Relaxed structures from a DFT study of cyclo[CCH2CH2CHCHCH2CH2CH] adsorbed on Al-terminated θ-CuAl2(001)

They can include metastable forms and reference structures, such as a clean host or a free molecule. Learned potentials proposed many of the starting structures, and made any amorphous part.

A slab (Al64C8Cu24H11), relaxed in rev-vdW-DF2 with the first 48 atoms held:
107
Lattice="12.0884 0 0 0 12.0884 0 0 0 25" pbc="T T F"
Al 3.979 0.957 6
Al 10.023 0.957 6
Al 0.957 2.065 6
Al 7.001 2.065 6
Al 5.088 3.979 6
Al 11.132 3.979 6
Al 2.065 5.088 6
Al 8.11 5.088 6
Al 3.979 7.001 6
Al 10.023 7.001 6
Al 0.957 8.11 6
Al 7.001 8.11 6
Al 5.088 10.023 6
Al 11.132 10.023 6
Al 2.065 11.132 6
Al 8.11 11.132 6
Cu 0 0 7.218
Cu 6.044 0 7.218
Cu 3.022 3.022 7.218
Cu 9.066 3.022 7.218
Cu 0 6.044 7.218
Cu 6.044 6.044 7.218
Cu 3.022 9.066 7.218
Cu 9.066 9.066 7.218
Al 2.065 0.957 8.435
Al 8.11 0.957 8.435
Al 5.088 2.065 8.435
Al 11.132 2.065 8.435
Al 0.957 3.979 8.435
Al 7.001 3.979 8.435
Al 3.979 5.088 8.435
Al 10.023 5.088 8.435
Al 2.065 7.001 8.435
Al 8.11 7.001 8.435
Al 5.088 8.11 8.435
Al 11.132 8.11 8.435
Al 0.957 10.023 8.435
Al 7.001 10.023 8.435
Al 3.979 11.132 8.435
Al 10.023 11.132 8.435
Cu 0 0 9.653
Cu 6.044 0 9.653
Cu 3.022 3.022 9.653
Cu 9.066 3.022 9.653
Cu 0 6.044 9.653
Cu 6.044 6.044 9.653
Cu 3.022 9.066 9.653
Cu 9.066 9.066 9.653
Al 9.999 0.952 10.816
Al 0.942 2.089 10.822
Al 6.99 2.094 10.806
Al 5.105 3.979 10.81
Al 11.129 3.985 10.805
Al 2.073 5.092 10.814
Al 3.973 6.969 10.812
Al 9.98 6.967 10.837
Al 0.95 8.128 10.81
Al 7.044 8.074 10.849
Al 5.13 9.998 10.794
Al 11.136 10.028 10.821
Al 8.12 11.139 10.812
Al 2.085 11.152 10.803
Al 3.987 0.966 10.851
Al 8.081 5.074 10.926
Cu 6.034 0.023 12.117
Cu 12.069 0.026 12.122
Cu 3.021 3.006 12.129
Cu 9.044 3.033 12.104
Cu 6.064 6.04 12.146
Cu 12.079 6.07 12.12
Cu 3.028 9.052 12.108
Cu 9.071 9.034 12.158
Al 5.132 8.178 13.04
Al 11.25 8.234 13.04
Al 2.1 0.897 13.093
Al 8.1 0.972 13.124
Al 11.141 2.128 13.098
Al 5.23 2.22 13.067
Al 0.929 3.974 13.111
Al 3.983 5.065 13.124
Al 10.036 5.097 13.098
Al 2.129 6.937 13.086
Al 6.987 10.044 13.095
Al 0.999 10.075 13.134
Al 3.963 11.131 13.097
Al 9.96 11.19 13.096
Al 7.951 7.153 13.409
Al 7.081 4.067 13.464
C 8.962 5.871 14.62
C 8.042 4.741 15.127
H 10.551 7.257 15.136
H 8.662 3.856 15.4
H 5.483 6.03 15.456
C 9.866 6.543 15.651
H 5.95 8.329 15.879
H 10.538 5.804 16.131
C 6.725 7.6 16.148
H 8.079 9.184 16.229
C 6.192 6.199 16.292
C 7.156 5.011 16.362
C 7.953 8.105 16.382
H 6.537 4.109 16.529
C 9.168 7.34 16.803
H 5.55 6.188 17.195
H 9.91 8.036 17.227
H 7.779 5.093 17.269
H 8.91 6.637 17.606

A slab (Al64C8Cu24H11), relaxed in rev-vdW-DF2 with the first 48 atoms held:
107
Lattice="12.0884 0 0 0 12.0884 0 0 0 25" pbc="T T F"
Al 3.979 0.957 6
Al 10.023 0.957 6
Al 0.957 2.065 6
Al 7.001 2.065 6
Al 5.088 3.979 6
Al 11.132 3.979 6
Al 2.065 5.088 6
Al 8.11 5.088 6
Al 3.979 7.001 6
Al 10.023 7.001 6
Al 0.957 8.11 6
Al 7.001 8.11 6
Al 5.088 10.023 6
Al 11.132 10.023 6
Al 2.065 11.132 6
Al 8.11 11.132 6
Cu 0 0 7.218
Cu 6.044 0 7.218
Cu 3.022 3.022 7.218
Cu 9.066 3.022 7.218
Cu 0 6.044 7.218
Cu 6.044 6.044 7.218
Cu 3.022 9.066 7.218
Cu 9.066 9.066 7.218
Al 2.065 0.957 8.435
Al 8.11 0.957 8.435
Al 5.088 2.065 8.435
Al 11.132 2.065 8.435
Al 0.957 3.979 8.435
Al 7.001 3.979 8.435
Al 3.979 5.088 8.435
Al 10.023 5.088 8.435
Al 2.065 7.001 8.435
Al 8.11 7.001 8.435
Al 5.088 8.11 8.435
Al 11.132 8.11 8.435
Al 0.957 10.023 8.435
Al 7.001 10.023 8.435
Al 3.979 11.132 8.435
Al 10.023 11.132 8.435
Cu 0 0 9.653
Cu 6.044 0 9.653
Cu 3.022 3.022 9.653
Cu 9.066 3.022 9.653
Cu 0 6.044 9.653
Cu 6.044 6.044 9.653
Cu 3.022 9.066 9.653
Cu 9.066 9.066 9.653
Al 3.974 0.952 10.819
Al 0.935 2.076 10.81
Al 7.009 2.052 10.818
Al 5.105 3.951 10.817
Al 11.139 3.961 10.811
Al 8.133 5.09 10.816
Al 3.958 6.981 10.804
Al 10.016 6.992 10.819
Al 0.923 8.132 10.818
Al 6.986 8.106 10.816
Al 5.086 10.009 10.817
Al 11.108 10.041 10.822
Al 2.073 11.159 10.815
Al 8.147 11.161 10.846
Al 10.043 0.969 10.921
Al 2.054 5.078 10.852
Cu 12.081 0.02 12.112
Cu 3.02 3.033 12.129
Cu 9.083 3.013 12.109
Cu 0.007 6.046 12.132
Cu 6.06 6.02 12.118
Cu 2.999 9.086 12.12
Cu 9.044 9.072 12.132
Cu 6.061 12.068 12.133
Al 6.875 9.892 13.042
Al 2.052 0.975 13.13
Al 8.1 0.966 13.145
Al 5.115 2.077 13.115
Al 0.818 3.842 13.071
Al 6.99 3.927 13.104
Al 3.96 5.126 13.098
Al 10.037 5.068 13.136
Al 8.17 6.93 13.092
Al 2.106 6.982 13.096
Al 5.034 8.057 13.136
Al 11.142 8.134 13.112
Al 0.912 10.015 13.099
Al 3.916 11.199 13.094
Al 10.143 10.999 13.254
Al 11.049 1.996 13.432
C 9.233 0.105 14.604
C 10.226 1.177 15.091
H 7.547 10.923 15.127
H 9.673 2.023 15.552
H 11.979 12.079 15.6
C 8.35 11.493 15.655
C 11.306 0.729 16.081
H 7.103 1.122 16.05
H 8.895 10.715 16.215
H 11.935 1.604 16.332
C 7.632 0.34 16.637
H 6.82 11.86 17.131
H 10.454 11.166 17.214
C 10.792 0.105 17.408
C 8.423 1.027 17.718
H 11.649 0.013 18.095
C 9.713 0.919 18.068
H 7.812 1.711 18.318
H 10.04 1.543 18.907

A slab (Al64C8Cu24H11), relaxed in rev-vdW-DF2 with the first 48 atoms held:
107
Lattice="12.0884 0 0 0 12.0884 0 0 0 25" pbc="T T F"
Al 3.979 0.957 6
Al 10.023 0.957 6
Al 0.957 2.065 6
Al 7.001 2.065 6
Al 5.088 3.979 6
Al 11.132 3.979 6
Al 2.065 5.088 6
Al 8.11 5.088 6
Al 3.979 7.001 6
Al 10.023 7.001 6
Al 0.957 8.11 6
Al 7.001 8.11 6
Al 5.088 10.023 6
Al 11.132 10.023 6
Al 2.065 11.132 6
Al 8.11 11.132 6
Cu 0 0 7.218
Cu 6.044 0 7.218
Cu 3.022 3.022 7.218
Cu 9.066 3.022 7.218
Cu 0 6.044 7.218
Cu 6.044 6.044 7.218
Cu 3.022 9.066 7.218
Cu 9.066 9.066 7.218
Al 2.065 0.957 8.435
Al 8.11 0.957 8.435
Al 5.088 2.065 8.435
Al 11.132 2.065 8.435
Al 0.957 3.979 8.435
Al 7.001 3.979 8.435
Al 3.979 5.088 8.435
Al 10.023 5.088 8.435
Al 2.065 7.001 8.435
Al 8.11 7.001 8.435
Al 5.088 8.11 8.435
Al 11.132 8.11 8.435
Al 0.957 10.023 8.435
Al 7.001 10.023 8.435
Al 3.979 11.132 8.435
Al 10.023 11.132 8.435
Cu 0 0 9.653
Cu 6.044 0 9.653
Cu 3.022 3.022 9.653
Cu 9.066 3.022 9.653
Cu 0 6.044 9.653
Cu 6.044 6.044 9.653
Cu 3.022 9.066 9.653
Cu 9.066 9.066 9.653
Al 3.975 0.928 10.814
Al 9.98 0.929 10.838
Al 7.035 2.038 10.835
Al 0.957 2.078 10.812
Al 5.124 3.951 10.808
Al 11.145 3.984 10.816
Al 2.088 5.107 10.802
Al 8.118 5.101 10.814
Al 10.001 7 10.816
Al 0.943 8.137 10.818
Al 6.993 8.131 10.806
Al 5.112 10.018 10.811
Al 11.126 10.036 10.819
Al 2.071 11.136 10.817
Al 3.989 7.009 10.851
Al 8.088 11.121 10.915
Cu 12.063 0.017 12.134
Cu 3.039 3.001 12.116
Cu 9.083 3.024 12.135
Cu 6.035 6.052 12.126
Cu 12.077 6.07 12.117
Cu 3.026 9.055 12.128
Cu 9.055 9.078 12.108
Cu 6.068 12.077 12.125
Al 11.259 2.199 13.024
Al 2.127 0.885 13.088
Al 5.126 2.087 13.091
Al 1.011 4.035 13.137
Al 6.976 3.967 13.096
Al 3.949 5.093 13.098
Al 9.958 5.175 13.085
Al 2.096 6.954 13.094
Al 8.086 7.033 13.138
Al 11.15 8.164 13.103
Al 5.228 8.255 13.066
Al 0.933 10.014 13.115
Al 3.995 11.116 13.124
Al 9.996 11.152 13.128
Al 7.968 1.153 13.344
Al 7.106 10.08 13.43
C 8.9 11.992 14.619
C 7.865 10.949 15.1
H 10.898 0.444 15.379
H 5.928 11.925 15.388
H 10.132 2.614 15.526
H 8.405 10.14 15.642
C 9.84 0.469 15.715
H 8.031 3.454 16.039
C 6.704 11.414 15.995
C 9.606 1.922 16.211
C 8.19 2.406 16.322
H 6.216 10.512 16.406
H 9.806 11.861 16.571
C 7.115 1.712 16.726
H 6.149 2.232 16.705
C 7.058 0.28 17.166
H 10.126 2.044 17.18
H 7.997 12.05 17.642
H 6.27 0.188 17.931

A slab (Al64C8Cu24H11), relaxed in rev-vdW-DF2 with the first 48 atoms held:
107
Lattice="12.0884 0 0 0 12.0884 0 0 0 25" pbc="T T F"
Al 3.979 0.957 6
Al 10.023 0.957 6
Al 0.957 2.065 6
Al 7.001 2.065 6
Al 5.088 3.979 6
Al 11.132 3.979 6
Al 2.065 5.088 6
Al 8.11 5.088 6
Al 3.979 7.001 6
Al 10.023 7.001 6
Al 0.957 8.11 6
Al 7.001 8.11 6
Al 5.088 10.023 6
Al 11.132 10.023 6
Al 2.065 11.132 6
Al 8.11 11.132 6
Cu 0 0 7.218
Cu 6.044 0 7.218
Cu 3.022 3.022 7.218
Cu 9.066 3.022 7.218
Cu 0 6.044 7.218
Cu 6.044 6.044 7.218
Cu 3.022 9.066 7.218
Cu 9.066 9.066 7.218
Al 2.065 0.957 8.435
Al 8.11 0.957 8.435
Al 5.088 2.065 8.435
Al 11.132 2.065 8.435
Al 0.957 3.979 8.435
Al 7.001 3.979 8.435
Al 3.979 5.088 8.435
Al 10.023 5.088 8.435
Al 2.065 7.001 8.435
Al 8.11 7.001 8.435
Al 5.088 8.11 8.435
Al 11.132 8.11 8.435
Al 0.957 10.023 8.435
Al 7.001 10.023 8.435
Al 3.979 11.132 8.435
Al 10.023 11.132 8.435
Cu 0 0 9.653
Cu 6.044 0 9.653
Cu 3.022 3.022 9.653
Cu 9.066 3.022 9.653
Cu 0 6.044 9.653
Cu 6.044 6.044 9.653
Cu 3.022 9.066 9.653
Cu 9.066 9.066 9.653
Al 5.109 9.976 10.734
Al 3.997 0.945 10.835
Al 10.012 0.964 10.815
Al 0.943 2.087 10.841
Al 7.007 2.085 10.803
Al 5.116 3.959 10.79
Al 11.119 4.005 10.833
Al 2.087 5.11 10.803
Al 9.977 6.978 10.842
Al 0.954 8.115 10.825
Al 11.139 10.029 10.812
Al 2.099 11.127 10.816
Al 8.128 11.142 10.819
Al 8.089 5.085 10.921
Al 4.015 7.007 10.859
Al 7.024 8.054 10.874
Cu 0.018 0.026 12.137
Cu 6.066 0.004 12.105
Cu 3.017 2.973 12.132
Cu 9.058 3.07 12.112
Cu 6.048 6.042 12.109
Cu 12.055 6.078 12.146
Cu 3.056 9.006 12.141
Cu 9.048 9.063 12.128
Al 6.79 9.876 12.955
Al 2.238 0.774 13.065
Al 8.116 1.006 13.134
Al 11.143 2.124 13.109
Al 5.221 2.166 13.059
Al 0.935 3.976 13.115
Al 3.986 5.025 13.079
Al 2.119 6.903 13.089
Al 11.187 8.233 13.072
Al 0.988 10.034 13.123
Al 9.96 11.208 13.091
Al 10.049 5.109 13.232
Al 4.12 10.966 13.188
Al 7.054 4.049 13.402
Al 7.883 7.212 13.486
Al 4.888 7.825 13.576
C 8.871 5.812 14.655
C 7.863 4.749 15.117
H 5.087 5.388 15.074
C 7.144 8.06 15.22
H 6.997 9.16 15.204
H 10.257 7.311 15.407
H 8.422 3.87 15.507
C 5.745 7.464 15.457
C 9.362 6.755 15.762
C 5.62 5.979 15.866
C 6.848 5.116 16.222
C 8.297 7.805 16.233
H 5.201 8.074 16.202
H 8.817 8.764 16.4
H 6.434 4.159 16.586
H 9.713 6.166 16.632
H 4.925 5.932 16.721
H 7.37 5.551 17.093
H 7.879 7.515 17.212

A slab (Al64C8Cu24H11), relaxed in rev-vdW-DF2 with the first 48 atoms held:
107
Lattice="12.0884 0 0 0 12.0884 0 0 0 25" pbc="T T F"
Al 3.979 0.957 6
Al 10.023 0.957 6
Al 0.957 2.065 6
Al 7.001 2.065 6
Al 5.088 3.979 6
Al 11.132 3.979 6
Al 2.065 5.088 6
Al 8.11 5.088 6
Al 3.979 7.001 6
Al 10.023 7.001 6
Al 0.957 8.11 6
Al 7.001 8.11 6
Al 5.088 10.023 6
Al 11.132 10.023 6
Al 2.065 11.132 6
Al 8.11 11.132 6
Cu 0 0 7.218
Cu 6.044 0 7.218
Cu 3.022 3.022 7.218
Cu 9.066 3.022 7.218
Cu 0 6.044 7.218
Cu 6.044 6.044 7.218
Cu 3.022 9.066 7.218
Cu 9.066 9.066 7.218
Al 2.065 0.957 8.435
Al 8.11 0.957 8.435
Al 5.088 2.065 8.435
Al 11.132 2.065 8.435
Al 0.957 3.979 8.435
Al 7.001 3.979 8.435
Al 3.979 5.088 8.435
Al 10.023 5.088 8.435
Al 2.065 7.001 8.435
Al 8.11 7.001 8.435
Al 5.088 8.11 8.435
Al 11.132 8.11 8.435
Al 0.957 10.023 8.435
Al 7.001 10.023 8.435
Al 3.979 11.132 8.435
Al 10.023 11.132 8.435
Cu 0 0 9.653
Cu 6.044 0 9.653
Cu 3.022 3.022 9.653
Cu 9.066 3.022 9.653
Cu 0 6.044 9.653
Cu 6.044 6.044 9.653
Cu 3.022 9.066 9.653
Cu 9.066 9.066 9.653
Al 3.983 0.943 10.816
Al 10.033 0.96 10.825
Al 0.93 2.113 10.831
Al 7.002 2.086 10.82
Al 5.102 3.969 10.815
Al 2.031 5.05 10.836
Al 8.128 5.091 10.805
Al 3.947 6.96 10.81
Al 10.015 6.974 10.811
Al 0.927 8.12 10.81
Al 5.106 10.001 10.804
Al 11.136 10.025 10.815
Al 2.077 11.134 10.811
Al 8.134 11.144 10.816
Al 11.117 4.012 10.905
Al 7.008 8.099 10.852
Cu 0.013 0.04 12.132
Cu 6.063 0.01 12.117
Cu 3.021 3.004 12.139
Cu 9.08 3.027 12.116
Cu 12.067 6.028 12.124
Cu 6.051 6.053 12.127
Cu 3.001 9.048 12.115
Cu 9.053 9.059 12.126
Al 2.196 0.836 13.032
Al 8.165 0.924 13.103
Al 5.168 2.126 13.09
Al 11.214 2.171 13.076
Al 7.029 3.997 13.139
Al 3.981 5.104 13.105
Al 8.259 6.852 13.064
Al 2.09 6.962 13.075
Al 5.1 8.145 13.095
Al 11.132 8.125 13.102
Al 0.9 9.991 13.096
Al 6.959 9.999 13.097
Al 4.025 11.079 13.136
Al 10.02 11.149 13.119
Al 1.215 4.189 13.384
Al 10.069 4.955 13.455
C 12.033 3.258 14.626
H 1.174 1.519 15.038
C 11.002 4.277 15.146
H 11.979 6.224 15.162
C 0.468 2.184 15.593
H 10.235 3.762 15.764
H 11.735 1.509 15.909
C 11.462 5.556 15.881
H 10.55 6.103 16.188
H 3.159 3.573 16.401
H 2.413 5.864 16.566
C 2.121 3.783 16.686
C 1.704 5.055 16.775
C 1.198 2.63 16.891
C 0.299 5.458 17.118
H 1.739 1.755 17.286
H 0.432 2.891 17.637
H 0.315 6.451 17.596
H 11.942 4.763 17.849
